Relaxed structures from a DFT study of a vacancy of Mo beside an adatom of H in free-standing monolayer 2H-MoSe2

They can include metastable forms and reference structures, such as a clean host or a free molecule. Learned potentials proposed many of the starting structures, and made any amorphous part.

A slab (HMo35Se72, net moment 1 μB), relaxed in HSE06:
108
Lattice="19.6876 0 0 -9.8438 17.05 0 0 0 19" pbc="T T F"
Se 0.04 1.938 7.235
Se 3.299 1.905 7.22
Se 6.579 1.899 7.228
Se 9.854 1.894 7.238
Se -1.634 4.75 7.217
Se 4.935 4.746 7.227
Se 8.213 4.74 7.232
Se 11.491 4.731 7.236
Se 14.772 4.713 7.239
Se 1.653 4.776 7.209
Se -3.285 7.576 7.225
Se -0.001 7.589 7.222
Se 3.285 7.587 7.228
Se 6.568 7.585 7.238
Se 9.844 7.583 7.237
Se 13.122 7.575 7.229
Se -4.926 10.418 7.226
Se -1.643 10.419 7.225
Se 1.636 10.42 7.235
Se 4.911 10.414 7.248
Se 11.469 10.434 7.242
Se -6.552 13.262 7.222
Se -3.274 13.256 7.225
Se -0.003 13.257 7.236
Se -4.885 16.093 7.211
Se -1.632 16.101 7.229
Se 1.63 16.095 7.249
Se 16.444 1.841 7.291
Se 13.135 1.88 7.255
Se 8.197 10.433 7.257
Se 6.524 13.242 7.28
Se 3.266 13.252 7.262
Se 9.817 13.314 7.295
Se -8.169 16.126 7.261
Se 4.884 16.075 7.277
Se 8.274 16.145 7.608
Mo 3.35 0.003 8.867
Mo 6.578 0.001 8.878
Mo 9.836 -0.001 8.89
Mo 4.937 2.85 8.876
Mo 8.212 2.845 8.883
Mo 11.49 2.84 8.893
Mo 14.774 2.83 8.904
Mo -1.601 2.888 8.888
Mo 1.678 2.901 8.863
Mo -3.278 5.685 8.878
Mo 0.004 5.699 8.872
Mo 3.292 5.698 8.877
Mo 6.571 5.688 8.882
Mo 9.85 5.686 8.884
Mo 13.131 5.681 8.882
Mo -1.644 8.527 8.875
Mo 1.638 8.525 8.881
Mo 4.917 8.518 8.89
Mo 8.205 8.527 8.893
Mo 11.487 8.528 8.883
Mo 14.764 8.523 8.876
Mo 6.537 11.341 8.918
Mo -6.559 11.368 8.881
Mo -3.282 11.362 8.876
Mo -0.01 11.361 8.884
Mo 3.264 11.352 8.902
Mo 9.839 11.375 8.908
Mo -8.15 14.213 8.897
Mo -4.909 14.205 8.876
Mo -1.642 14.205 8.882
Mo 1.62 14.2 8.902
Mo 4.881 14.185 8.94
Mo 3.248 17.041 8.917
Mo 8.106 14.135 8.986
Mo 6.455 16.991 8.978
Se 0.029 1.884 10.436
Se -8.203 16.132 10.441
Se 3.287 1.901 10.519
Se 6.571 1.898 10.53
Se 9.843 1.898 10.539
Se 4.93 4.741 10.529
Se 8.211 4.739 10.533
Se 11.49 4.741 10.535
Se 14.773 4.738 10.535
Se -1.629 4.767 10.537
Se 1.648 4.765 10.532
Se -3.283 7.58 10.526
Se -0.005 7.584 10.528
Se 3.276 7.576 10.536
Se 6.565 7.573 10.538
Se 9.852 7.577 10.536
Se 13.129 7.577 10.53
Se -4.921 10.415 10.528
Se -1.65 10.414 10.531
Se 1.62 10.406 10.541
Se 11.492 10.419 10.538
Se -0.022 13.249 10.542
Se -6.53 13.254 10.542
Se -3.279 13.254 10.529
Se -4.896 16.095 10.537
Se -1.645 16.099 10.537
Se 13.121 1.901 10.554
Se 16.442 1.908 10.552
Se 4.894 10.387 10.556
Se 8.205 10.409 10.555
Se 3.232 13.232 10.568
Se 6.483 13.183 10.614
Se 9.874 13.273 10.562
Se 1.6 16.095 10.556
Se 4.818 16.073 10.613
Se 8.114 16.049 10.694
H 7.249 15.551 11.791

A slab (HMo35Se72, charge -1, net moment 4 μB), relaxed in r2SCAN+rVV10:
108
Lattice="19.822 0 0 -9.911 17.1663 0 0 0 19" pbc="T T F"
Se 3.303 1.906 7.242
Se 6.615 1.905 7.246
Se 1.653 4.802 7.23
Se 4.958 4.775 7.246
Se 3.304 7.639 7.248
Se -3.298 13.344 7.25
Se -4.925 16.195 7.229
Se -1.643 16.207 7.248
Se 0.029 1.891 7.301
Se 9.919 1.906 7.255
Se 13.226 1.898 7.273
Se 16.544 1.869 7.304
Se -1.644 4.769 7.251
Se 8.264 4.771 7.252
Se 11.569 4.766 7.259
Se 14.876 4.754 7.266
Se -3.303 7.628 7.254
Se -0.002 7.637 7.25
Se 6.61 7.636 7.256
Se 9.912 7.636 7.259
Se 13.215 7.629 7.258
Se -4.956 10.49 7.254
Se -1.652 10.489 7.251
Se 1.649 10.492 7.254
Se 4.95 10.49 7.262
Se 8.257 10.504 7.274
Se 11.556 10.505 7.266
Se 0.001 13.347 7.253
Se 3.299 13.348 7.273
Se 6.589 13.349 7.284
Se -6.603 13.357 7.251
Se 9.891 13.392 7.304
Se -8.258 16.244 7.302
Se 1.649 16.206 7.261
Se 4.945 16.197 7.283
Se 8.343 16.26 7.527
Mo -1.637 2.891 8.929
Mo 1.672 2.918 8.891
Mo 4.962 2.864 8.897
Mo 8.263 2.86 8.906
Mo 11.565 2.858 8.917
Mo 14.873 2.856 8.933
Mo -3.297 5.727 8.915
Mo 0.004 5.734 8.907
Mo 3.305 5.736 8.903
Mo 6.609 5.724 8.906
Mo 9.914 5.723 8.911
Mo 13.22 5.721 8.915
Mo -4.953 8.584 8.912
Mo -1.653 8.587 8.909
Mo 1.65 8.587 8.908
Mo 4.951 8.581 8.913
Mo 8.259 8.585 8.918
Mo 11.565 8.587 8.915
Mo -6.598 11.446 8.915
Mo -3.3 11.44 8.909
Mo -0.004 11.441 8.911
Mo 3.293 11.435 8.921
Mo 6.586 11.43 8.934
Mo 9.91 11.452 8.934
Mo -8.225 14.301 8.929
Mo -4.942 14.302 8.907
Mo -1.649 14.301 8.908
Mo 1.639 14.299 8.92
Mo 4.933 14.292 8.948
Mo -6.546 17.154 8.891
Mo -3.29 17.159 8.902
Mo -0.003 17.163 8.912
Mo 3.282 17.154 8.933
Mo 8.195 14.246 8.985
Mo 6.524 17.139 8.985
Se 0.032 1.872 10.493
Se 3.298 1.903 10.541
Se -8.272 16.257 10.493
Se 6.606 1.906 10.557
Se 9.907 1.907 10.567
Se 13.209 1.908 10.582
Se 16.538 1.917 10.593
Se -1.636 4.787 10.581
Se 1.655 4.788 10.571
Se 4.955 4.766 10.558
Se 8.259 4.767 10.563
Se 11.565 4.77 10.569
Se 14.873 4.773 10.575
Se -3.301 7.633 10.57
Se 0 7.636 10.566
Se 3.3 7.629 10.567
Se 6.606 7.625 10.568
Se 9.914 7.629 10.57
Se 13.218 7.63 10.569
Se -4.95 10.49 10.57
Se -1.653 10.489 10.568
Se 1.64 10.484 10.572
Se 4.936 10.47 10.582
Se 8.257 10.484 10.583
Se 11.571 10.493 10.575
Se -3.297 13.347 10.565
Se -0.011 13.344 10.572
Se 3.273 13.334 10.587
Se 6.554 13.299 10.624
Se -6.582 13.354 10.581
Se 9.93 13.363 10.595
Se -4.936 16.204 10.572
Se -1.653 16.208 10.566
Se 1.625 16.205 10.58
Se 4.884 16.191 10.624
Se 8.232 16.197 10.673
H 7.361 15.694 11.771

A slab (HMo35Se72, charge -1, net moment 2 μB), relaxed in r2SCAN+rVV10:
108
Lattice="19.822 0 0 -9.911 17.1663 0 0 0 19" pbc="T T F"
Se 3.321 1.917 7.218
Se 6.622 1.908 7.232
Se 9.922 1.905 7.243
Se -1.644 4.777 7.229
Se 1.658 4.794 7.22
Se 4.965 4.779 7.232
Se 8.27 4.773 7.239
Se 11.573 4.765 7.247
Se -3.305 7.627 7.241
Se -0.002 7.637 7.235
Se 3.303 7.637 7.234
Se 6.613 7.638 7.244
Se 9.914 7.638 7.248
Se 13.216 7.629 7.245
Se -4.96 10.491 7.242
Se -1.656 10.489 7.238
Se 1.644 10.49 7.242
Se -3.302 13.347 7.237
Se -0.005 13.345 7.242
Se -6.604 13.358 7.235
Se -4.934 16.204 7.222
Se -1.647 16.207 7.235
Se 0.035 1.908 7.264
Se 13.23 1.893 7.263
Se 16.555 1.852 7.295
Se 14.879 4.749 7.252
Se 4.944 10.485 7.253
Se 8.256 10.507 7.266
Se 11.553 10.508 7.255
Se 3.289 13.342 7.265
Se 6.573 13.335 7.276
Se 9.882 13.401 7.299
Se 1.642 16.203 7.252
Se 4.925 16.185 7.273
Se -8.261 16.254 7.278
Se 8.328 16.246 7.557
Mo 3.354 0.016 8.878
Mo -1.607 2.898 8.9
Mo 1.695 2.899 8.877
Mo 4.97 2.868 8.884
Mo 8.268 2.863 8.893
Mo 11.57 2.857 8.906
Mo 14.88 2.851 8.919
Mo -3.295 5.724 8.901
Mo 0.004 5.733 8.891
Mo 3.309 5.736 8.888
Mo 6.614 5.726 8.893
Mo 9.918 5.724 8.899
Mo 13.225 5.719 8.902
Mo -4.954 8.584 8.899
Mo -1.653 8.585 8.896
Mo 1.648 8.584 8.896
Mo 4.949 8.577 8.902
Mo 8.26 8.587 8.908
Mo 11.567 8.589 8.903
Mo -3.304 11.442 8.896
Mo -0.009 11.439 8.9
Mo 3.286 11.429 8.913
Mo 6.578 11.423 8.927
Mo -6.602 11.45 8.903
Mo 9.91 11.455 8.924
Mo -8.215 14.318 8.912
Mo -4.947 14.304 8.893
Mo -1.654 14.301 8.896
Mo 1.631 14.296 8.912
Mo 4.92 14.283 8.945
Mo -3.291 17.163 8.889
Mo -0.008 17.162 8.901
Mo 3.275 17.15 8.925
Mo 8.168 14.234 8.983
Mo 6.506 17.111 8.977
Se 0.044 1.859 10.468
Se 3.315 1.914 10.54
Se 6.613 1.909 10.544
Se 1.659 4.781 10.549
Se 4.96 4.771 10.544
Se -8.287 16.276 10.466
Se 9.91 1.908 10.556
Se 13.216 1.908 10.57
Se 16.558 1.909 10.567
Se -1.632 4.784 10.565
Se 8.264 4.769 10.551
Se 11.569 4.769 10.556
Se 14.878 4.767 10.561
Se -3.301 7.63 10.555
Se -0.001 7.632 10.552
Se 3.297 7.624 10.555
Se 6.607 7.625 10.556
Se 9.917 7.63 10.558
Se 13.22 7.629 10.557
Se -4.953 10.491 10.557
Se -1.659 10.487 10.556
Se 1.633 10.478 10.562
Se 4.928 10.461 10.574
Se 8.259 10.485 10.574
Se 11.57 10.495 10.564
Se -3.303 13.349 10.552
Se -0.02 13.341 10.562
Se 3.26 13.326 10.581
Se 6.536 13.283 10.624
Se -6.585 13.359 10.57
Se 9.931 13.371 10.58
Se -4.944 16.213 10.552
Se -1.659 16.209 10.555
Se 1.615 16.203 10.572
Se 4.864 16.184 10.623
Se 8.202 16.176 10.676
H 7.339 15.679 11.782

A slab (HMo35Se72, charge -1), relaxed in r2SCAN+rVV10:
108
Lattice="19.822 0 0 -9.911 17.1663 0 0 0 19" pbc="T T F"
Se 6.577 1.894 7.225
Se 9.902 1.901 7.238
Se -0.012 2.02 7.227
Se 4.93 4.746 7.225
Se -1.664 4.79 7.243
Se 8.241 4.756 7.232
Se 11.552 4.757 7.236
Se 14.861 4.75 7.245
Se 1.645 4.85 7.204
Se -3.306 7.638 7.221
Se 6.599 7.621 7.238
Se 9.898 7.621 7.236
Se 13.206 7.621 7.231
Se -0.001 7.663 7.221
Se 3.309 7.654 7.229
Se -4.948 10.481 7.22
Se -1.637 10.497 7.224
Se 1.668 10.508 7.234
Se 4.966 10.504 7.249
Se 11.545 10.49 7.244
Se -6.596 13.328 7.24
Se -3.275 13.332 7.22
Se 0.025 13.355 7.234
Se -8.166 16.141 7.219
Se -4.887 16.164 7.201
Se -1.627 16.203 7.228
Se 1.672 16.213 7.249
Se 3.204 1.85 7.252
Se 13.216 1.897 7.257
Se 16.539 1.884 7.284
Se 8.252 10.491 7.257
Se 3.331 13.365 7.262
Se 6.636 13.373 7.301
Se 9.902 13.374 7.283
Se 4.993 16.223 7.302
Se 8.492 16.341 7.646
Mo 13.208 0.003 8.926
Mo 4.908 2.832 8.871
Mo 8.234 2.847 8.886
Mo 11.55 2.856 8.9
Mo 14.857 2.851 8.921
Mo 18.125 2.917 8.933
Mo 1.547 2.966 8.86
Mo 3.302 5.746 8.881
Mo 6.585 5.704 8.886
Mo 9.896 5.711 8.889
Mo 13.204 5.717 8.89
Mo -3.319 5.75 8.889
Mo 0 5.774 8.884
Mo -4.956 8.581 8.882
Mo -1.653 8.598 8.882
Mo 1.652 8.603 8.887
Mo 4.955 8.589 8.895
Mo 8.25 8.57 8.9
Mo 11.555 8.572 8.89
Mo -6.589 11.414 8.887
Mo -3.29 11.434 8.881
Mo 0.011 11.449 8.889
Mo 3.311 11.45 8.907
Mo 6.607 11.432 8.926
Mo 9.899 11.436 8.92
Mo 11.588 14.232 8.932
Mo -4.912 14.278 8.882
Mo -1.634 14.294 8.886
Mo 1.662 14.306 8.907
Mo 4.959 14.304 8.947
Mo -6.568 17.022 8.856
Mo -3.284 17.15 8.88
Mo 0.006 17.16 8.896
Mo 16.507 0.007 8.997
Mo 8.261 14.284 8.997
Se 3.191 1.84 10.468
Se 6.563 1.894 10.534
Se 9.887 1.904 10.548
Se -0.018 2.02 10.528
Se 4.924 4.734 10.534
Se 1.644 4.828 10.549
Se 8.237 4.753 10.541
Se 11.549 4.767 10.549
Se -3.307 7.647 10.545
Se 3.3 7.64 10.546
Se 6.595 7.607 10.548
Se 9.905 7.614 10.548
Se 13.212 7.626 10.542
Se -0.003 7.662 10.547
Se -4.941 10.477 10.544
Se -1.645 10.494 10.544
Se -3.277 13.331 10.545
Se -8.181 16.143 10.514
Se -4.91 16.174 10.547
Se -1.644 16.202 10.545
Se 13.193 1.916 10.574
Se 16.517 1.95 10.607
Se -1.663 4.836 10.553
Se 14.856 4.781 10.552
Se 1.652 10.496 10.554
Se 4.948 10.477 10.568
Se 8.257 10.463 10.574
Se 11.57 10.472 10.551
Se -6.554 13.304 10.551
Se 0.006 13.348 10.553
Se 3.295 13.345 10.579
Se 6.591 13.313 10.61
Se 9.949 13.323 10.608
Se 1.639 16.21 10.568
Se 4.919 16.214 10.609
Se 8.268 16.215 10.726
H 7.371 15.705 11.799

A slab (HMo35Se72, charge -1, net moment 4 μB), relaxed in HSE06:
108
Lattice="19.6876 0 0 -9.8438 17.05 0 0 0 19" pbc="T T F"
Se 3.285 1.896 7.245
Se 1.641 4.769 7.235
Se -4.891 16.086 7.234
Se 0.03 1.871 7.313
Se 6.572 1.893 7.251
Se 9.853 1.893 7.263
Se 13.136 1.883 7.284
Se 16.431 1.856 7.317
Se -1.633 4.733 7.259
Se 4.925 4.745 7.251
Se 8.209 4.739 7.258
Se 11.491 4.733 7.267
Se 14.774 4.721 7.274
Se -3.282 7.575 7.26
Se -0.003 7.585 7.256
Se 3.281 7.588 7.254
Se 6.566 7.586 7.262
Se 9.845 7.585 7.266
Se 13.125 7.577 7.264
Se -4.924 10.42 7.26
Se -1.641 10.419 7.257
Se 1.638 10.422 7.261
Se 4.915 10.42 7.271
Se 8.199 10.434 7.283
Se 11.476 10.434 7.273
Se -6.56 13.268 7.258
Se -3.276 13.255 7.256
Se 0.001 13.257 7.261
Se 3.276 13.258 7.284
Se 6.543 13.259 7.295
Se 9.823 13.301 7.314
Se -8.204 16.137 7.309
Se -1.631 16.097 7.254
Se 1.639 16.097 7.271
Se 4.91 16.087 7.296
Se 8.275 16.144 7.524
Mo 4.931 2.847 8.894
Mo 8.208 2.842 8.905
Mo 11.486 2.84 8.919
Mo 14.771 2.837 8.936
Mo -1.628 2.87 8.932
Mo 1.666 2.899 8.889
Mo -3.275 5.688 8.915
Mo 0.004 5.695 8.906
Mo 3.283 5.698 8.901
Mo 6.565 5.687 8.905
Mo 9.847 5.685 8.911
Mo 13.13 5.683 8.915
Mo -4.92 8.526 8.91
Mo -1.642 8.528 8.908
Mo 1.638 8.529 8.907
Mo 4.917 8.523 8.913
Mo 8.203 8.528 8.918
Mo 11.487 8.529 8.915
Mo -6.555 11.37 8.914
Mo -3.279 11.363 8.907
Mo -0.005 11.364 8.911
Mo 3.269 11.357 8.923
Mo 6.54 11.353 8.937
Mo 9.843 11.373 8.935
Mo -8.171 14.204 8.93
Mo -4.91 14.206 8.905
Mo -1.638 14.204 8.908
Mo 1.627 14.202 8.923
Mo -6.499 17.043 8.888
Mo -3.268 17.044 8.901
Mo -0.004 17.047 8.913
Mo 3.258 17.038 8.938
Mo 8.139 14.146 8.991
Mo 4.898 14.195 8.953
Mo 6.476 17.024 8.992
Se 0.034 1.86 10.487
Se 3.28 1.893 10.531
Se 6.562 1.894 10.548
Se 4.922 4.736 10.548
Se -8.218 16.151 10.481
Se 9.839 1.895 10.561
Se 13.118 1.896 10.578
Se 16.426 1.91 10.591
Se 8.203 4.736 10.555
Se 11.486 4.739 10.563
Se 14.772 4.744 10.569
Se -1.624 4.756 10.574
Se 1.644 4.755 10.562
Se -3.279 7.582 10.561
Se -0.001 7.583 10.557
Se 3.276 7.577 10.558
Se 6.561 7.573 10.56
Se 9.847 7.578 10.562
Se 13.128 7.58 10.562
Se -4.917 10.419 10.561
Se -1.644 10.417 10.56
Se 1.627 10.411 10.566
Se 4.901 10.398 10.576
Se 8.201 10.412 10.577
Se 11.494 10.421 10.568
Se 3.248 13.242 10.584
Se 6.507 13.208 10.623
Se -6.537 13.265 10.573
Se -3.277 13.257 10.557
Se -0.014 13.253 10.566
Se 9.867 13.27 10.59
Se -4.904 16.096 10.562
Se -1.644 16.099 10.559
Se 1.611 16.095 10.577
Se 4.848 16.081 10.624
Se 8.171 16.083 10.671
H 7.302 15.578 11.766

A slab (HMo35Se72, charge -1, net moment 2 μB), relaxed in HSE06:
108
Lattice="19.6876 0 0 -9.8438 17.05 0 0 0 19" pbc="T T F"
Se 3.305 1.908 7.229
Se 6.58 1.897 7.244
Se -1.631 4.739 7.243
Se 4.934 4.749 7.244
Se 8.216 4.742 7.25
Se 1.648 4.757 7.234
Se -0.003 7.581 7.249
Se 3.28 7.583 7.246
Se -1.646 10.416 7.249
Se -6.559 13.27 7.243
Se -3.281 13.257 7.249
Se -4.901 16.098 7.234
Se -1.637 16.098 7.246
Se 16.439 1.842 7.309
Se 0.041 1.874 7.286
Se 9.856 1.894 7.255
Se 13.14 1.881 7.275
Se 11.496 4.734 7.258
Se 14.779 4.718 7.265
Se -3.282 7.573 7.254
Se 6.568 7.587 7.255
Se 9.848 7.588 7.258
Se 13.127 7.578 7.256
Se -4.927 10.421 7.254
Se 1.631 10.416 7.253
Se 4.907 10.412 7.262
Se 8.199 10.437 7.275
Se 11.476 10.439 7.265
Se 3.263 13.25 7.275
Se 6.52 13.241 7.282
Se -0.008 13.254 7.253
Se 9.815 13.312 7.308
Se 1.628 16.093 7.263
Se 4.884 16.074 7.281
Se -8.208 16.154 7.289
Se 8.262 16.134 7.561
Mo 3.333 0.026 8.884
Mo 6.576 -0.001 8.893
Mo 8.214 2.846 8.897
Mo 11.491 2.839 8.91
Mo 14.776 2.834 8.924
Mo -1.595 2.875 8.911
Mo 1.691 2.875 8.885
Mo 4.941 2.852 8.888
Mo -3.271 5.683 8.907
Mo 0.005 5.69 8.898
Mo 3.288 5.696 8.893
Mo 6.572 5.69 8.897
Mo 9.852 5.687 8.903
Mo 13.135 5.683 8.907
Mo -4.92 8.526 8.903
Mo -1.643 8.525 8.901
Mo 1.636 8.524 8.9
Mo 4.914 8.518 8.905
Mo 8.205 8.53 8.91
Mo 11.489 8.532 8.907
Mo 6.53 11.345 8.928
Mo -6.558 11.376 8.907
Mo -3.282 11.365 8.9
Mo -0.011 11.36 8.904
Mo 3.261 11.35 8.916
Mo 9.843 11.378 8.925
Mo -8.156 14.228 8.914
Mo -4.915 14.21 8.897
Mo -1.644 14.205 8.9
Mo 1.616 14.198 8.916
Mo 4.881 14.184 8.947
Mo -0.01 17.047 8.905
Mo 3.248 17.032 8.929
Mo 8.104 14.135 8.982
Mo 6.452 16.996 8.981
Se 0.052 1.841 10.476
Se 3.302 1.906 10.541
Se 6.572 1.898 10.542
Se 1.65 4.746 10.549
Se 4.93 4.742 10.541
Se 8.21 4.739 10.548
Se -0.001 7.578 10.549
Se -3.283 13.26 10.549
Se -4.91 16.106 10.549
Se -8.228 16.177 10.473
Se 9.843 1.896 10.553
Se 13.124 1.895 10.567
Se 16.441 1.898 10.568
Se 11.491 4.739 10.553
Se 14.777 4.736 10.56
Se -1.62 4.75 10.567
Se -3.279 7.578 10.553
Se 3.275 7.572 10.552
Se 6.564 7.575 10.552
Se 9.85 7.581 10.554
Se 13.13 7.58 10.554
Se -4.921 10.421 10.553
Se -1.649 10.415 10.553
Se 1.62 10.406 10.559
Se 4.893 10.389 10.569
Se 8.202 10.416 10.567
Se 11.491 10.427 10.559
Se -0.022 13.25 10.559
Se 3.234 13.233 10.577
Se 6.487 13.192 10.62
Se -6.541 13.272 10.568
Se 9.863 13.284 10.571
Se -1.649 16.099 10.552
Se 1.601 16.092 10.569
Se 4.825 16.071 10.62
Se 8.141 16.065 10.665
H 7.281 15.57 11.771

A slab (HMo35Se72, charge -1), relaxed in HSE06:
108
Lattice="19.6876 0 0 -9.8438 17.05 0 0 0 19" pbc="T T F"
Se 6.536 1.884 7.23
Se 9.838 1.891 7.243
Se -0.01 2.018 7.235
Se 4.9 4.717 7.231
Se 8.189 4.727 7.236
Se 11.476 4.729 7.24
Se -1.65 4.761 7.248
Se 1.637 4.824 7.208
Se -3.281 7.59 7.225
Se 0.002 7.615 7.225
Se 3.29 7.605 7.234
Se 6.557 7.573 7.243
Se 9.834 7.573 7.24
Se 13.12 7.574 7.235
Se -4.911 10.414 7.226
Se -1.623 10.429 7.228
Se 1.661 10.441 7.239
Se -6.546 13.24 7.248
Se -3.248 13.244 7.225
Se 0.029 13.267 7.239
Se -8.103 16.031 7.234
Se -4.848 16.055 7.208
Se -1.612 16.096 7.234
Se 3.184 1.838 7.266
Se 13.127 1.887 7.261
Se 16.429 1.876 7.288
Se 14.763 4.721 7.251
Se 4.936 10.437 7.254
Se 8.198 10.423 7.262
Se 11.47 10.423 7.251
Se 3.312 13.278 7.267
Se 6.594 13.285 7.308
Se 9.839 13.288 7.288
Se 1.664 16.106 7.254
Se 4.959 16.117 7.307
Se 8.436 16.236 7.668
Mo 13.119 0.008 8.925
Mo 4.881 2.818 8.871
Mo 8.182 2.832 8.883
Mo 11.474 2.841 8.897
Mo 14.757 2.834 8.918
Mo 17.998 2.904 8.931
Mo 1.541 2.959 8.862
Mo -3.292 5.716 8.886
Mo 0.004 5.74 8.882
Mo 3.282 5.711 8.879
Mo 6.544 5.669 8.883
Mo 9.832 5.676 8.886
Mo 13.116 5.683 8.887
Mo -4.919 8.527 8.879
Mo -1.638 8.544 8.879
Mo 1.645 8.549 8.884
Mo 4.924 8.534 8.893
Mo 8.198 8.515 8.897
Mo 11.48 8.517 8.887
Mo -6.539 11.34 8.887
Mo -3.264 11.359 8.879
Mo 0.014 11.375 8.887
Mo 3.292 11.376 8.905
Mo 6.566 11.356 8.925
Mo 9.833 11.361 8.918
Mo 11.512 14.134 8.931
Mo -4.871 14.183 8.882
Mo -1.618 14.2 8.884
Mo 1.654 14.212 8.905
Mo 4.928 14.211 8.946
Mo -6.511 16.904 8.863
Mo -3.257 17.036 8.879
Mo 0.01 17.047 8.893
Mo 16.394 0.01 8.997
Mo 8.208 14.19 8.998
Se 3.173 1.832 10.461
Se 6.524 1.885 10.525
Se 9.823 1.895 10.538
Se -0.014 2.02 10.525
Se 4.895 4.707 10.525
Se 8.185 4.725 10.531
Se 11.473 4.74 10.539
Se -1.65 4.81 10.544
Se 1.636 4.806 10.543
Se 14.758 4.752 10.54
Se -3.281 7.599 10.535
Se 0 7.616 10.537
Se 3.282 7.593 10.536
Se 6.553 7.559 10.538
Se 9.842 7.565 10.539
Se 13.126 7.578 10.532
Se -4.903 10.408 10.535
Se -1.629 10.426 10.534
Se 1.644 10.428 10.544
Se 11.495 10.404 10.541
Se -6.504 13.216 10.544
Se -3.248 13.242 10.537
Se 0.01 13.26 10.544
Se -8.104 16.03 10.522
Se -4.864 16.064 10.543
Se -1.628 16.095 10.536
Se 13.104 1.907 10.565
Se 16.405 1.946 10.6
Se 4.917 10.409 10.559
Se 8.204 10.394 10.565
Se 6.547 13.225 10.602
Se 9.889 13.232 10.601
Se 3.275 13.257 10.57
Se 1.63 16.103 10.559
Se 4.884 16.106 10.602
Se 8.206 16.103 10.716
H 7.317 15.59 11.792

A slab (HMo35Se72, charge -1), relaxed in HSE06:
108
Lattice="19.6876 0 0 -9.8438 17.05 0 0 0 19" pbc="T T F"
Se 3.246 1.866 7.248
Se 6.558 1.886 7.247
Se 1.63 4.804 7.221
Se -4.869 16.066 7.226
Se 9.846 1.891 7.267
Se 13.133 1.886 7.296
Se 16.421 1.867 7.34
Se 4.908 4.734 7.252
Se 8.198 4.733 7.26
Se 11.483 4.73 7.273
Se 14.765 4.724 7.289
Se -1.65 4.757 7.265
Se -3.288 7.584 7.266
Se -0.007 7.597 7.264
Se 3.281 7.595 7.259
Se 6.559 7.579 7.265
Se 9.838 7.577 7.269
Se 13.119 7.575 7.27
Se -4.921 10.415 7.26
Se -1.637 10.421 7.26
Se 1.644 10.427 7.265
Se 4.921 10.425 7.275
Se 8.196 10.425 7.286
Se 11.473 10.423 7.276
Se -6.559 13.246 7.265
Se -3.265 13.245 7.253
Se 0.011 13.258 7.264
Se 3.289 13.264 7.29
Se 6.564 13.269 7.311
Se 9.825 13.28 7.307
Se -8.149 16.064 7.253
Se -1.622 16.092 7.255
Se 1.648 16.099 7.277
Se 4.928 16.096 7.308
Se -0.006 1.887 7.38
Se 8.348 16.179 7.569
Mo 4.908 2.829 8.885
Mo 8.193 2.835 8.905
Mo 11.476 2.838 8.926
Mo 1.629 2.947 8.876
Mo -3.284 5.705 8.926
Mo -0.004 5.709 8.915
Mo 3.271 5.699 8.903
Mo 6.55 5.677 8.905
Mo 9.836 5.679 8.915
Mo 13.12 5.684 8.924
Mo -4.925 8.528 8.916
Mo -1.647 8.536 8.915
Mo 1.639 8.536 8.913
Mo 4.918 8.525 8.916
Mo 8.196 8.518 8.922
Mo 11.479 8.522 8.919
Mo -6.551 11.352 8.916
Mo -3.276 11.36 8.91
Mo 0.001 11.366 8.915
Mo 3.276 11.361 8.928
Mo 6.548 11.353 8.942
Mo 9.838 11.363 8.938
Mo -4.896 14.192 8.902
Mo -1.633 14.199 8.909
Mo 1.635 14.204 8.928
Mo 11.499 14.177 8.931
Mo -6.518 16.968 8.868
Mo -3.264 17.037 8.897
Mo -0.001 17.045 8.916
Mo 3.264 17.039 8.947
Mo 14.758 2.842 8.954
Mo -1.668 2.926 8.969
Mo 4.911 14.2 8.961
Mo 8.177 14.157 9
Mo 6.491 17.03 9.012
Se -0.008 1.887 10.457
Se 3.235 1.855 10.497
Se 6.54 1.886 10.544
Se 4.905 4.716 10.543
Se -8.179 16.101 10.512
Se 9.825 1.892 10.564
Se 13.105 1.896 10.59
Se 16.401 1.919 10.622
Se 8.188 4.727 10.556
Se 11.473 4.737 10.569
Se -1.642 4.804 10.605
Se 1.637 4.771 10.578
Se 14.76 4.753 10.58
Se -3.287 7.597 10.571
Se -0.002 7.599 10.564
Se 3.277 7.58 10.561
Se 6.553 7.563 10.563
Se 9.838 7.57 10.567
Se 13.121 7.581 10.568
Se -4.916 10.419 10.567
Se -1.641 10.423 10.566
Se 1.633 10.418 10.571
Se 4.906 10.401 10.58
Se 8.199 10.402 10.582
Se 11.491 10.412 10.572
Se -6.534 13.249 10.563
Se 3.259 13.245 10.588
Se 6.528 13.215 10.623
Se 9.876 13.248 10.604
Se -3.271 13.252 10.56
Se -0.007 13.255 10.569
Se -4.896 16.083 10.552
Se -1.643 16.095 10.559
Se 1.614 16.095 10.582
Se 4.855 16.083 10.635
Se 8.191 16.091 10.691
H 7.314 15.589 11.779
